Relaxed point defects in Pr2TcO5 (I4/m)

Each is one defect in a periodic cell, named by the atoms that it adds and removes. Nearby atoms may have rearranged, and its site needn't be the most stable one. Unless it was free, the lattice is the bulk crystal's, which may come from another functional.

One Pr vacancy (O40Pr15Tc8, charge -3), loosely relaxed in r2SCAN:
63
Lattice="8.8961 0 -5.9012 0 -8.8961 -5.9012 0 8.8961 -5.9012" pbc="T T T"
Pr 7.937 -2.817 -14.773
Pr 6.061 0.898 -14.751
O 4.558 -0.165 -13.439
O 5.418 2.868 -13.4
O 8.884 -4.442 -13.277
O 6.109 -3.579 -13.254
O 7.268 -0.861 -13.282
O 8.061 1.661 -13.296
O 8.879 4.424 -13.29
Pr 7.261 -5.355 -11.806
Pr 5.314 -1.543 -11.804
Pr 7.225 3.556 -11.805
Tc 0.015 -0.001 -10.706
O 5.29 -6.102 -10.36
O 6.11 -3.58 -10.356
O 3.554 -2.791 -10.374
O 6.118 5.348 -10.366
O 8.026 -7.218 -10.343
O 8.886 -4.442 -10.334
O 0.802 -1.715 -10.323
O 7.268 -0.86 -10.33
O 8.059 1.66 -10.316
O 8.881 4.424 -10.322
O 7.208 8.059 -10.289
O 4.554 -0.164 -10.175
O 1.596 0.797 -10.179
O 5.418 2.868 -10.213
O 2.747 3.723 -10.246
Tc 4.438 -4.434 -9.975
Tc 4.425 4.387 -9.924
Pr 2.86 -0.908 -8.866
Pr 6.058 0.896 -8.863
Pr 0.917 2.793 -8.888
Pr 7.938 -2.815 -8.839
Tc 4.427 -4.509 -7.786
Tc 4.438 4.463 -7.737
O 2.747 -5.171 -7.468
O 0.868 -1.678 -7.391
O 7.21 -0.837 -7.421
O 4.435 0.045 -7.351
O 1.688 0.857 -7.365
O 8.026 1.678 -7.366
O 5.289 2.795 -7.352
O 2.756 3.597 -7.368
O 0.803 7.181 -7.387
O 6.118 -3.548 -7.345
O 3.643 -2.738 -7.342
O 3.555 6.107 -7.335
Tc 0.025 -0.003 -6.999
Pr 1.679 -3.515 -5.905
Pr 5.356 -1.646 -5.905
Pr 3.532 1.646 -5.906
Pr 1.607 5.348 -5.906
Tc 0.025 -0.003 -4.815
O 3.644 -2.738 -4.466
O 4.431 0.045 -4.457
O 0.866 -1.677 -4.42
O 1.687 0.858 -4.444
O 2.757 3.595 -4.443
Pr 2.857 -0.909 -2.941
Pr 0.916 2.793 -2.921
O 1.597 0.799 -1.628
Tc 0.015 0 -1.103

One Pr vacancy (O40Pr15Tc8, charge -2, atomic moments summing to 0.9 μB), loosely relaxed in r2SCAN:
63
Lattice="8.8961 0 -5.9012 0 -8.8961 -5.9012 0 8.8961 -5.9012" pbc="T T T"
Pr 7.94 -2.833 -14.742
Pr 6.04 0.923 -14.718
O 4.525 -0.15 -13.435
O 5.426 2.874 -13.391
O 8.881 -4.451 -13.28
O 7.258 -0.849 -13.29
O 8.069 1.667 -13.291
O 8.885 4.435 -13.29
O 6.108 -3.581 -13.25
Pr 7.253 -5.355 -11.805
Pr 5.3 -1.534 -11.804
Pr 7.228 3.569 -11.805
Tc 0.008 -0.003 -10.66
O 5.289 -6.103 -10.359
O 6.109 -3.581 -10.361
O 3.559 -2.793 -10.373
O 6.12 5.362 -10.358
O 8.031 -7.219 -10.339
O 8.884 -4.451 -10.331
O 0.803 -1.712 -10.321
O 7.258 -0.848 -10.322
O 8.067 1.667 -10.321
O 8.886 4.435 -10.322
O 7.257 8.086 -10.271
O 4.521 -0.149 -10.178
O 1.555 0.767 -10.163
O 5.426 2.875 -10.221
O 2.752 3.719 -10.241
Tc 4.441 -4.436 -9.971
Tc 4.429 4.386 -9.923
Pr 7.941 -2.832 -8.871
Pr 6.04 0.923 -8.897
Pr 0.914 2.822 -8.852
Pr 2.876 -0.947 -8.832
Tc 4.43 -4.511 -7.786
Tc 4.441 4.461 -7.738
O 2.75 -5.175 -7.473
O 6.12 -3.534 -7.353
O 0.854 -1.684 -7.387
O 7.258 -0.81 -7.44
O 4.462 0.032 -7.351
O 1.691 0.843 -7.381
O 8.031 1.677 -7.369
O 5.287 2.793 -7.353
O 2.759 3.595 -7.362
O 0.804 7.184 -7.388
O 3.642 -2.737 -7.326
O 3.558 6.104 -7.337
Tc 0.02 -0.004 -6.996
Pr 1.674 -3.525 -5.905
Pr 5.341 -1.666 -5.904
Pr 3.537 1.636 -5.905
Pr 1.622 5.353 -5.905
Tc 0.021 -0.004 -4.818
O 3.642 -2.738 -4.482
O 4.459 0.033 -4.458
O 0.853 -1.683 -4.423
O 1.69 0.844 -4.429
O 2.76 3.594 -4.448
Pr 2.877 -0.946 -2.977
Pr 0.914 2.822 -2.958
O 1.554 0.768 -1.645
Tc 0.007 -0.003 -1.149

One Tc vacancy (O40Pr16Tc7, charge +1), loosely relaxed in r2SCAN:
63
Lattice="8.8961 0 -5.9012 0 -8.8961 -5.9012 0 8.8961 -5.9012" pbc="T T T"
Pr 7.829 -2.759 -14.863
Pr 5.84 0.881 -14.8
O 8.07 1.5 -13.801
O 6.144 -3.606 -13.316
O 4.32 -0.027 -13.275
O 8.867 4.258 -13.296
O 5.336 2.834 -13.213
O 7.347 -0.861 -12.84
Pr 7.301 -5.358 -11.947
Pr 5.271 -1.708 -11.821
Pr 7.235 3.553 -11.846
Pr 3.562 1.593 -11.653
O 0.536 -1.2 -10.955
O 8.327 -7.621 -10.903
O 8.01 1.739 -10.536
O 2.794 3.684 -10.451
O 6.105 5.206 -10.452
O 5.397 -6.121 -10.381
O 6.06 -3.548 -10.377
O 3.497 -2.777 -10.379
O 4.719 -0.075 -10.352
O 5.261 2.74 -10.297
Tc 4.445 -4.448 -9.974
O 7.479 -0.758 -9.956
Tc 4.45 4.445 -9.971
O 2.154 0.961 -9.898
O 6.741 7.93 -9.892
Pr 1.065 2.751 -8.964
Pr 8.081 -2.947 -8.852
Pr 3.06 -0.882 -8.897
Pr 6.231 1.061 -8.809
O 0.824 -1.501 -7.912
Tc 4.45 -4.449 -7.777
Tc 4.45 4.446 -7.788
O 8.044 1.903 -7.556
O 0.877 6.944 -7.6
O 2.789 -5.394 -7.425
O 0.024 -4.273 -7.393
O 6.109 -3.505 -7.425
O 4.58 0.024 -7.371
O 5.264 2.8 -7.354
O 2.754 3.604 -7.416
O 3.64 6.091 -7.351
O 3.561 -2.837 -7.313
Tc 0 -0.002 -7.261
O 1.406 -8.245 -6.926
O 7.481 -0.625 -6.922
O 1.554 0.851 -6.942
Tc 8.874 0.054 -6.1
Pr 1.594 5.357 -6.055
Pr 1.665 -3.56 -5.952
Pr 3.625 1.708 -5.922
Pr 5.341 -1.601 -5.75
Tc 0.004 -0.001 -4.811
O 0.892 -1.737 -4.656
O 0.004 -4.59 -4.455
O 4.184 0.075 -4.457
O 2.836 3.541 -4.469
O 0.003 4.594 -4.454
O 3.64 -2.746 -4.399
O 1.425 0.756 -4.057
Pr 2.67 -1.072 -2.914
Pr 0.817 2.943 -2.948

One Tc vacancy (O40Pr16Tc7, charge +3, atomic moments summing to 3.6 μB), loosely relaxed in r2SCAN:
63
Lattice="8.8961 0 -5.9012 0 -8.8961 -5.9012 0 8.8961 -5.9012" pbc="T T T"
Pr 6.141 0.837 -14.911
Pr 7.759 -2.842 -14.759
O 8.879 -4.468 -13.261
O 6.054 -3.652 -13.255
O 4.475 -0.038 -13.274
O 8.102 1.491 -13.325
O 8.889 4.329 -13.294
O 5.299 2.85 -13.243
O 7.29 -0.96 -13.089
Pr 5.361 -1.654 -11.829
Pr 7.282 3.5 -11.816
Pr 7.3 -5.414 -11.7
Pr 3.572 1.553 -11.731
O 0.163 -0.303 -11.082
O 2.83 3.682 -10.464
O 6.047 5.133 -10.469
O 5.163 -6.036 -10.39
O 3.508 -2.809 -10.355
O 6.078 -3.577 -10.34
O 4.689 -0.093 -10.321
O 8.108 1.676 -10.309
O 5.281 2.713 -10.326
O 8.888 4.582 -10.345
O 7.846 -6.913 -10.12
O 7.403 -0.805 -10.129
Tc 4.404 -4.416 -10.005
O 2.143 0.982 -10.037
Tc 4.42 4.404 -9.996
O 6.838 7.791 -10.003
Pr 0.859 2.663 -9.063
Pr 2.96 -0.775 -8.874
Pr 7.981 -2.93 -8.832
Pr 6.114 0.949 -8.809
O 0.795 -1.599 -7.821
Tc 4.452 -4.464 -7.725
Tc 4.447 4.391 -7.72
O 0.834 7.208 -7.467
O 2.78 -5.335 -7.35
O 6.131 -3.6 -7.374
O 4.525 0.007 -7.371
O 2.808 3.591 -7.391
O 1.649 -8.194 -7.301
O 3.637 -2.863 -7.324
O 7.357 -0.868 -7.297
O 8.177 1.509 -7.293
O 5.313 2.757 -7.326
O 3.605 6.071 -7.313
O 1.686 0.753 -7.25
Tc 0.019 -0.066 -7.104
Pr 1.613 -3.521 -5.976
Pr 1.625 5.223 -6.029
Pr 3.518 1.614 -5.914
Pr 5.414 -1.625 -5.816
Tc 0.058 -0.004 -4.7
O 0.091 -4.358 -4.459
O 0.921 -1.642 -4.501
O 4.334 0.062 -4.463
O 2.706 3.602 -4.514
O 3.658 -2.773 -4.43
O 1.613 0.816 -4.236
Pr 2.918 -0.972 -2.925
Pr 0.939 2.921 -2.937
Tc 0.068 -0.098 -0.917

One Tc vacancy (O40Pr16Tc7, charge -1), loosely relaxed in r2SCAN:
63
Lattice="8.8961 0 -5.9012 0 -8.8961 -5.9012 0 8.8961 -5.9012" pbc="T T T"
Pr 7.834 -2.693 -14.785
Pr 5.971 0.777 -14.754
O 8.075 1.58 -13.518
O 6.166 -3.646 -13.31
O 4.315 -0.002 -13.284
O 8.87 4.314 -13.279
O 7.164 -0.871 -13.161
O 5.344 2.839 -13.231
Pr 7.275 -5.383 -11.931
Pr 7.263 3.536 -11.851
Pr 5.36 -1.645 -11.779
Pr 3.552 1.622 -11.693
O 8.293 -7.649 -10.916
O 0.592 -1.205 -10.949
O 6.062 -3.557 -10.384
O 8.026 1.739 -10.449
O 2.789 3.698 -10.412
O 6.11 5.196 -10.413
O 5.398 -6.122 -10.323
O 8.883 -4.601 -10.343
O 3.496 -2.775 -10.323
O 4.62 -0.043 -10.341
O 5.255 2.728 -10.295
O 7.319 -0.827 -10.146
O 2.055 0.979 -10.084
O 6.846 7.917 -10.08
Tc 4.447 -4.448 -9.959
Tc 4.449 4.447 -9.957
Pr 8.101 -2.912 -8.87
Pr 2.926 -0.779 -8.852
Pr 1.059 2.689 -8.888
Pr 6.211 1.023 -8.834
Tc 4.45 -4.448 -7.768
Tc 4.449 4.446 -7.77
O 0.819 -1.583 -7.62
O 7.997 1.902 -7.562
O 0.913 6.968 -7.589
O 2.777 -5.395 -7.413
O 0.023 -4.323 -7.378
O 6.12 -3.5 -7.413
O 4.581 -0.002 -7.383
O 2.731 3.644 -7.412
O 3.553 -2.839 -7.331
O 1.732 0.867 -7.26
O 5.218 2.784 -7.336
O 3.682 6.109 -7.333
O 1.364 -8.227 -6.985
O 7.529 -0.656 -6.977
Tc 0 -0.001 -7.03
Tc 8.885 0.029 -6.1
Pr 1.636 -3.54 -5.954
Pr 1.618 5.382 -6.039
Pr 3.538 1.643 -5.878
Pr 5.352 -1.623 -5.79
Tc 0.003 -0.003 -4.813
O 0.873 -1.739 -4.561
O 2.833 3.554 -4.483
O 3.646 -2.731 -4.394
O 4.278 0.042 -4.441
O 0.018 4.603 -4.44
O 1.58 0.826 -4.249
Pr 0.8 2.909 -2.97
Pr 2.687 -1.029 -2.934

One Tc vacancy (O40Pr16Tc7, charge -3), loosely relaxed in r2SCAN:
63
Lattice="8.8961 0 -5.9012 0 -8.8961 -5.9012 0 8.8961 -5.9012" pbc="T T T"
Pr 8.041 -2.675 -14.898
Pr 6.218 0.851 -14.898
O 6.088 -3.585 -13.292
O 4.427 -0.017 -13.275
O 5.311 2.809 -13.291
O 8.879 4.47 -13.276
O 7.258 -0.857 -13.216
O 8.039 1.638 -13.217
Pr 5.389 -1.645 -11.855
Pr 7.252 3.508 -11.854
Pr 7.273 -5.382 -11.743
Pr 3.514 1.621 -11.74
O 5.199 -6.124 -10.396
O 6.175 -3.655 -10.353
O 3.699 -2.773 -10.395
O 4.539 -0.061 -10.368
O 5.242 2.721 -10.354
O 2.773 3.698 -10.396
O 8.838 4.359 -10.369
O 6.124 5.197 -10.395
O 7.869 -6.905 -10.163
O 1.028 -1.99 -10.165
O 7.231 -0.884 -10.248
O 1.99 1.026 -10.164
O 8.012 1.666 -10.248
O 6.906 7.869 -10.163
Tc 4.448 -4.448 -9.97
Tc 4.448 4.448 -9.971
Pr 2.678 -0.851 -8.998
Pr 0.857 2.674 -8.995
Pr 7.986 -2.88 -8.889
Pr 6.015 0.91 -8.89
Tc 4.448 -4.448 -7.784
Tc 4.449 4.449 -7.786
O 1.604 -8.083 -7.38
O 2.777 -5.326 -7.382
O 0.017 -4.47 -7.375
O 6.119 -3.57 -7.382
O 3.585 -2.809 -7.389
O 7.294 -0.814 -7.38
O 4.472 0.016 -7.374
O 8.084 1.603 -7.385
O 5.326 2.777 -7.381
O 2.81 3.584 -7.392
O 3.571 6.119 -7.381
O 0.815 7.293 -7.386
O 0.858 -1.638 -7.316
O 1.639 0.857 -7.313
Tc 0.001 0 -6.901
Pr 1.645 -3.51 -5.954
Pr 3.51 1.645 -5.956
Pr 5.382 -1.621 -5.839
Pr 1.622 5.382 -5.842
Tc 0.002 0 -4.715
O 0.061 -4.361 -4.465
O 3.655 -2.722 -4.452
O 4.357 0.061 -4.467
O 2.723 3.654 -4.452
O 0.885 -1.666 -4.348
O 1.666 0.885 -4.346
Pr 2.883 -0.91 -2.988
Pr 0.909 2.881 -2.988
Tc 0 0 -1.154

One Tc vacancy (O40Pr16Tc7, charge +2, atomic moments summing to 0.9 μB), relaxed in r2SCAN:
63
Lattice="8.8961 0 -5.9012 0 -8.8961 -5.9012 0 8.8961 -5.9012" pbc="T T T"
Pr 7.801 -2.767 -14.889
Pr 5.791 0.891 -14.836
O 8.107 1.377 -13.924
O 6.144 -3.593 -13.328
O 4.32 -0.036 -13.275
O 8.838 4.168 -13.293
O 5.344 2.834 -13.231
O 7.408 -0.883 -12.719
Pr 7.305 -5.317 -11.96
Pr 5.27 -1.723 -11.833
Pr 7.199 3.579 -11.823
Pr 3.585 1.586 -11.649
O 0.517 -1.215 -10.97
O 8.322 -7.569 -10.881
O 8.002 1.661 -10.652
O 2.808 3.665 -10.456
O 6.091 5.225 -10.455
O 5.387 -6.113 -10.396
O 6.055 -3.551 -10.389
O 3.5 -2.783 -10.394
O 4.76 -0.078 -10.358
O 8.882 4.585 -10.364
O 5.281 2.746 -10.296
Tc 4.44 -4.447 -9.976
Tc 4.45 4.443 -9.967
O 2.159 0.943 -9.905
O 6.733 7.949 -9.895
O 7.535 -0.767 -9.781
Pr 1.092 2.763 -8.993
Pr 3.108 -0.886 -8.929
Pr 8.042 -3.025 -8.825
Pr 6.21 1.073 -8.775
O 0.787 -1.38 -8.054
Tc 4.448 -4.448 -7.779
Tc 4.452 4.445 -7.793
O 0.899 6.833 -7.693
O 8.047 1.967 -7.594
O 2.789 -5.396 -7.406
O 0.046 -4.198 -7.393
O 6.105 -3.503 -7.4
O 4.581 0.032 -7.374
O 2.757 3.589 -7.427
O 3.55 -2.835 -7.334
Tc 0.003 -0.005 -7.265
O 5.269 2.814 -7.343
O 3.642 6.075 -7.335
O 1.388 -8.272 -6.901
O 7.49 -0.586 -6.9
O 1.504 0.864 -6.829
Tc 8.861 0.083 -6.052
Pr 1.587 5.316 -6.083
Pr 1.699 -3.592 -5.932
Pr 3.63 1.721 -5.933
Pr 5.318 -1.592 -5.746
O 0.912 -1.642 -4.81
Tc 0.007 0.001 -4.701
O 0.021 -4.577 -4.465
O 4.148 0.077 -4.466
O 2.833 3.543 -4.478
O 3.622 -2.755 -4.405
O 1.383 0.761 -3.883
Pr 2.699 -1.09 -2.887
Pr 0.849 3.007 -2.92

One Tc vacancy (O40Pr16Tc7, charge +4, atomic moments summing to 0.9 μB), loosely relaxed in r2SCAN:
63
Lattice="8.8961 0 -5.9012 0 -8.8961 -5.9012 0 8.8961 -5.9012" pbc="T T T"
Pr 6.192 0.758 -14.897
Pr 7.84 -2.82 -14.734
O 8.855 -4.513 -13.271
O 6.04 -3.666 -13.288
O 4.489 -0.001 -13.273
O 8.033 1.56 -13.263
O 7.295 -0.939 -13.16
O 5.249 2.94 -13.096
Pr 5.413 -1.582 -11.825
Pr 7.337 3.438 -11.798
Pr 7.329 -5.462 -11.712
Pr 3.563 1.559 -11.73
O 0.206 -0.362 -11.064
O 2.921 3.746 -10.583
O 5.996 5.11 -10.567
O 5.142 -6.018 -10.372
O 6.075 -3.591 -10.421
O 3.529 -2.82 -10.327
O 4.657 -0.079 -10.331
O 8.092 1.678 -10.28
O 8.886 4.595 -10.343
O 7.38 -0.822 -10.183
O 5.275 2.723 -10.22
O 7.832 -6.952 -10.131
Tc 4.394 -4.412 -10.128
O 2.141 1.055 -10.028
Tc 4.439 4.422 -9.985
O 6.855 7.739 -10.029
Pr 0.78 2.643 -9.02
Pr 8.032 -2.901 -8.886
Pr 2.894 -0.726 -8.888
Pr 6.128 0.914 -8.812
Tc 4.455 -4.453 -7.739
O 0.851 -1.669 -7.723
Tc 4.447 4.398 -7.605
O 2.79 -5.333 -7.477
O 6.111 -3.582 -7.524
O 0.844 7.216 -7.462
O 4.482 -0.021 -7.385
O 2.829 3.622 -7.388
O -0.001 4.368 -7.387
O 1.645 -8.189 -7.291
O 7.371 -0.877 -7.291
O 1.649 0.783 -7.291
O 8.171 1.49 -7.255
O 5.297 2.745 -7.268
O 3.68 -2.937 -7.192
O 3.619 6.091 -7.245
Tc 0.008 -0.04 -7.044
Pr 1.546 -3.469 -6.008
Pr 1.569 5.289 -6.032
Pr 3.481 1.556 -5.91
Pr 5.424 -1.605 -5.83
Tc 0.063 -0.045 -4.76
O 2.701 3.616 -4.585
O 0.102 -4.405 -4.468
O 4.359 0.061 -4.469
O 0.93 -1.702 -4.438
O 3.703 -2.755 -4.319
O 1.615 0.8 -4.283
Pr 0.904 2.874 -2.965
Pr 2.902 -0.94 -2.925
Tc 0.076 -0.106 -0.893

One Tc vacancy (O40Pr16Tc7, charge -4, atomic moments summing to 0.9 μB), loosely relaxed in r2SCAN:
63
Lattice="8.8961 0 -5.9012 0 -8.8961 -5.9012 0 8.8961 -5.9012" pbc="T T T"
Pr 8.05 -2.686 -14.892
Pr 6.218 0.847 -14.893
O 6.097 -3.595 -13.286
O 4.464 -0.025 -13.276
O 5.304 2.801 -13.287
O 8.871 4.457 -13.269
O 7.263 -0.868 -13.212
O 8.03 1.637 -13.211
Pr 5.393 -1.649 -11.848
Pr 3.492 1.604 -11.755
Pr 7.248 3.503 -11.842
Pr 7.288 -5.399 -11.748
O 5.204 -6.123 -10.396
O 3.694 -2.773 -10.396
O 4.533 -0.069 -10.368
O 2.772 3.694 -10.397
O 8.837 4.351 -10.362
O 6.126 5.201 -10.394
O 6.173 -3.652 -10.342
O 7.225 -0.895 -10.283
O 8.001 1.668 -10.272
O 5.245 2.725 -10.345
O 7.868 -6.9 -10.146
O 1.028 -1.996 -10.148
O 1.994 1.034 -10.14
O 6.902 7.861 -10.14
Tc 4.448 -4.448 -9.972
Tc 4.448 4.448 -9.974
Pr 2.678 -0.847 -8.992
Pr 0.847 2.686 -8.991
Pr 7.995 -2.851 -8.86
Pr 6.029 0.887 -8.866
Tc 4.449 -4.449 -7.783
Tc 4.449 4.448 -7.784
O 1.685 -8.062 -7.393
O 2.778 -5.312 -7.379
O 0.024 -4.456 -7.367
O 6.119 -3.585 -7.377
O 3.594 -2.801 -7.384
O 7.212 -0.835 -7.396
O 4.436 0.024 -7.374
O 8.037 1.639 -7.397
O 5.312 2.777 -7.38
O 2.8 3.593 -7.386
O 3.584 6.119 -7.38
O 0.86 7.256 -7.399
O 0.867 -1.637 -7.311
O 1.634 0.868 -7.309
Tc 0.001 0 -6.907
Pr 1.649 -3.504 -5.943
Pr 5.404 -1.603 -5.854
Pr 3.506 1.65 -5.948
Pr 1.609 5.399 -5.85
Tc 0.002 0 -4.714
O 0.062 -4.352 -4.46
O 4.362 0.068 -4.467
O 3.653 -2.726 -4.443
O 0.896 -1.668 -4.373
O 1.672 0.897 -4.38
O 2.725 3.651 -4.441
Pr 2.869 -0.887 -2.963
Pr 0.901 2.852 -2.959
Tc 0 0 -1.294

One interstitial Pr atom (O40Pr17Tc8, charge +3), loosely relaxed in r2SCAN:
65
Lattice="8.8961 0 -5.9012 0 -8.8961 -5.9012 0 8.8961 -5.9012" pbc="T T T"
Tc 8.846 -0.028 -16.632
Pr 7.919 -2.77 -14.758
Pr 6.096 1.005 -14.758
O 8.818 -4.438 -13.313
O 6.106 -3.514 -13.264
O 7.194 -0.807 -13.292
O 4.464 0.153 -13.255
O 8.019 1.694 -13.271
O 5.288 2.842 -13.27
Tc 8.845 -0.028 -12.882
Pr 7.277 -5.338 -11.764
Pr 5.295 -1.569 -11.819
Pr 3.474 1.693 -11.752
Pr 7.274 3.554 -11.844
Tc 8.863 -0.014 -10.704
O 6.062 -3.569 -10.448
O 8.017 -7.201 -10.336
O 5.288 -6.056 -10.342
O 3.582 -2.746 -10.335
O 0.812 -1.661 -10.278
O 7.186 -0.855 -10.312
O 4.41 0.053 -10.33
O 1.612 0.847 -10.319
O 8.02 1.648 -10.311
O 5.286 2.812 -10.349
O 2.76 3.725 -10.293
O 8.821 4.458 -10.304
O 6.105 5.383 -10.346
O 7.194 8.09 -10.319
Tc 4.543 4.469 -9.958
Tc 4.398 -4.448 -9.949
Pr 2.816 -0.875 -8.855
Pr 6.061 0.923 -8.856
Pr 0.763 2.579 -8.854
Pr 1.793 5.481 -8.862
Pr 7.578 -2.781 -8.849
Tc 4.397 -4.448 -7.762
Tc 4.544 4.47 -7.751
O 1.637 -7.978 -7.361
O 2.731 -5.263 -7.4
O 3.581 -2.746 -7.381
O 0.812 -1.66 -7.438
O 7.182 -0.853 -7.394
O 4.41 0.053 -7.383
O 1.612 0.848 -7.393
O 8.02 1.65 -7.393
O 5.285 2.813 -7.358
O 2.76 3.728 -7.422
O 0.033 4.527 -7.423
O 3.575 6.177 -7.404
O 0.868 7.262 -7.445
O 6.062 -3.569 -7.258
Tc 8.86 -0.01 -7.01
Pr 1.595 -3.5 -6.163
Pr 3.474 1.688 -5.958
Pr 5.289 -1.565 -5.89
Pr 1.597 5.396 -5.655
O 4.458 0.153 -4.451
O 0.037 -4.366 -4.388
O 3.576 -2.723 -4.414
O 0.879 -1.633 -4.383
O 1.636 0.919 -4.445
O 2.732 3.633 -4.418
Pr 0.823 2.788 -2.957
Pr 2.879 -0.506 -2.948

One interstitial Pr atom (O40Pr17Tc8, charge +2, atomic moments summing to 0.9 μB), loosely relaxed in r2SCAN:
65
Lattice="8.8961 0 -5.9012 0 -8.8961 -5.9012 0 8.8961 -5.9012" pbc="T T T"
Tc 8.847 -0.032 -16.633
Pr 7.893 -2.791 -14.757
Pr 6.102 1.01 -14.758
O 8.833 -4.449 -13.314
O 7.191 -0.808 -13.297
O 4.473 0.153 -13.259
O 8.019 1.692 -13.27
O 5.286 2.838 -13.277
O 6.136 -3.525 -13.227
Tc 8.846 -0.032 -12.881
Pr 7.257 -5.33 -11.786
Pr 5.295 -1.575 -11.822
Pr 7.256 3.565 -11.826
Pr 3.49 1.703 -11.741
Tc 8.861 -0.011 -10.701
O 6.061 -3.564 -10.425
O 5.298 2.805 -10.376
O 6.137 5.372 -10.383
O 8.018 -7.204 -10.341
O 5.286 -6.058 -10.337
O 3.575 -2.747 -10.333
O 0.806 -1.667 -10.281
O 7.181 -0.846 -10.316
O 4.404 0.047 -10.322
O 1.614 0.842 -10.316
O 8.028 1.654 -10.315
O 2.727 3.707 -10.307
O 8.835 4.446 -10.299
O 7.191 8.088 -10.317
Tc 4.402 -4.445 -9.946
Tc 4.521 4.488 -9.941
Pr 7.599 -2.767 -8.855
Pr 2.808 -0.88 -8.855
Pr 6.046 0.961 -8.856
Pr 0.758 2.58 -8.855
Pr 1.826 5.465 -8.857
Tc 4.402 -4.445 -7.766
Tc 4.521 4.488 -7.77
O 1.642 -7.985 -7.361
O 2.733 -5.268 -7.397
O 3.575 -2.747 -7.378
O 0.807 -1.666 -7.431
O 7.181 -0.845 -7.396
O 4.406 0.047 -7.389
O 1.614 0.843 -7.394
O 8.028 1.654 -7.396
O 2.727 3.708 -7.407
O 0.027 4.539 -7.426
O 3.569 6.212 -7.39
O 0.863 7.255 -7.441
O 6.062 -3.564 -7.285
O 5.297 2.805 -7.336
Tc 8.861 -0.01 -7.011
Pr 1.593 -3.509 -6.156
Pr 3.489 1.703 -5.971
Pr 5.295 -1.575 -5.889
Pr 1.593 5.387 -5.656
O 4.47 0.154 -4.452
O 0.027 -4.355 -4.385
O 3.57 -2.684 -4.42
O 0.865 -1.641 -4.372
O 1.642 0.911 -4.447
O 2.733 3.628 -4.416
Pr 2.892 -0.512 -2.953
Pr 0.839 2.786 -2.955

One interstitial Tc atom (O40Pr16Tc9, charge +1, atomic moments summing to 1.8 μB), loosely relaxed in r2SCAN:
65
Lattice="8.8961 0 -5.9012 0 -8.8961 -5.9012 0 8.8961 -5.9012" pbc="T T T"
Tc 8.885 -0.049 -16.615
Pr 7.958 -2.845 -14.756
Pr 6.084 0.918 -14.756
O 8.894 -4.478 -13.294
O 7.229 -0.855 -13.306
O 4.471 0.03 -13.257
O 8.023 1.655 -13.285
O 5.298 2.774 -13.281
O 6.194 -3.555 -13.167
Tc 8.884 -0.05 -12.896
Pr 7.316 -5.377 -11.774
Pr 5.371 -1.611 -11.777
Pr 3.526 1.632 -11.796
Pr 7.316 3.516 -11.834
Tc 8.885 -0.018 -10.712
O 3.634 -2.774 -10.371
O 5.383 2.72 -10.424
O 6.195 5.341 -10.444
O 8.022 -7.241 -10.324
O 5.298 -6.123 -10.327
O 6.149 -3.613 -10.327
O 0.841 -1.711 -10.299
O 7.209 -0.857 -10.318
O 4.43 0.007 -10.316
O 1.638 0.808 -10.306
O 8.078 1.644 -10.302
O 2.74 3.582 -10.294
O 7.229 8.042 -10.302
Tc 4.634 4.393 -9.951
Tc 4.483 -4.457 -9.948
Pr 7.98 -2.815 -8.853
Pr 2.833 -0.939 -8.853
Pr 6.08 0.914 -8.854
Pr 0.763 2.638 -8.853
Tc 2.616 5.023 -8.856
Tc 4.483 -4.457 -7.76
Tc 4.633 4.395 -7.759
O 1.683 -8.024 -7.369
O 6.148 -3.612 -7.38
O 0.842 -1.71 -7.41
O 7.209 -0.857 -7.392
O 4.432 0.009 -7.392
O 1.638 0.808 -7.401
O 8.078 1.643 -7.405
O 2.738 3.582 -7.416
O 0.077 4.462 -7.405
O 3.514 6.147 -7.417
O 0.861 7.25 -7.416
O 2.791 -5.276 -7.35
O 3.633 -2.772 -7.338
O 5.385 2.726 -7.282
Tc 8.885 -0.017 -6.995
Pr 1.626 -3.522 -6.022
Pr 5.371 -1.61 -5.93
Pr 3.524 1.633 -5.911
Pr 1.625 5.373 -5.786
O 4.468 0.031 -4.451
O 2.791 3.62 -4.458
O 0.084 -4.435 -4.4
O 3.517 -2.75 -4.392
O 0.863 -1.645 -4.391
O 1.683 0.873 -4.434
O 0 4.417 -4.413
Pr 2.815 -0.708 -2.952
Pr 0.939 2.796 -2.952

One interstitial Tc atom (O40Pr16Tc9, charge +3), loosely relaxed in r2SCAN:
65
Lattice="8.8961 0 -5.9012 0 -8.8961 -5.9012 0 8.8961 -5.9012" pbc="T T T"
Tc 8.866 -0.036 -16.628
Pr 7.934 -2.806 -14.753
Pr 6.068 0.904 -14.755
O 8.836 -4.461 -13.256
O 7.22 -0.844 -13.306
O 4.445 -0.006 -13.251
O 5.286 2.762 -13.282
O 6.06 -3.51 -13.232
O 8.016 1.684 -13.243
Tc 8.865 -0.039 -12.875
Pr 7.237 -5.412 -11.826
Pr 3.512 1.619 -11.816
Pr 7.24 3.484 -11.787
Pr 5.411 -1.576 -11.745
Tc 8.891 0.005 -10.698
O 8.013 -7.211 -10.365
O 6.202 -3.654 -10.375
O 3.688 -2.759 -10.381
O 5.329 2.811 -10.416
O 6.058 5.39 -10.373
O 5.285 -6.135 -10.324
O 0.822 -1.7 -10.282
O 7.182 -0.833 -10.294
O 4.427 0.043 -10.319
O 1.648 0.778 -10.338
O 8.045 1.656 -10.289
O 8.836 4.435 -10.348
O 7.22 8.051 -10.3
O 2.733 3.574 -10.147
Tc 4.49 -4.466 -9.954
Tc 4.512 4.455 -9.924
Pr 7.845 -2.717 -8.853
Pr 2.845 -0.924 -8.851
Pr 6.058 0.957 -8.852
Pr 0.806 2.48 -8.854
Tc 1.989 4.978 -8.852
Tc 4.49 -4.467 -7.761
Tc 4.509 4.456 -7.789
O 2.733 3.571 -7.561
O 0.409 4.609 -7.606
O 3.305 6.012 -7.54
O 1.66 -8 -7.38
O 2.793 -5.245 -7.357
O 0.822 -1.702 -7.422
O 7.183 -0.833 -7.413
O 4.429 0.043 -7.387
O 1.646 0.777 -7.367
O 8.046 1.656 -7.417
O 0.834 7.272 -7.424
O 6.202 -3.655 -7.33
O 3.688 -2.761 -7.326
O 5.326 2.813 -7.289
Tc 8.892 0.003 -7.009
Pr 1.657 -3.464 -6.093
Pr 5.413 -1.575 -5.963
Pr 3.511 1.621 -5.892
Pr 1.655 5.433 -5.71
O 4.442 -0.006 -4.456
O 2.791 3.652 -4.45
O 0.832 -1.622 -4.377
O 1.661 0.897 -4.423
O 3.304 -2.885 -4.263
O 0.408 -4.282 -4.195
Pr 2.799 -0.758 -2.951
Pr 0.897 2.81 -2.95
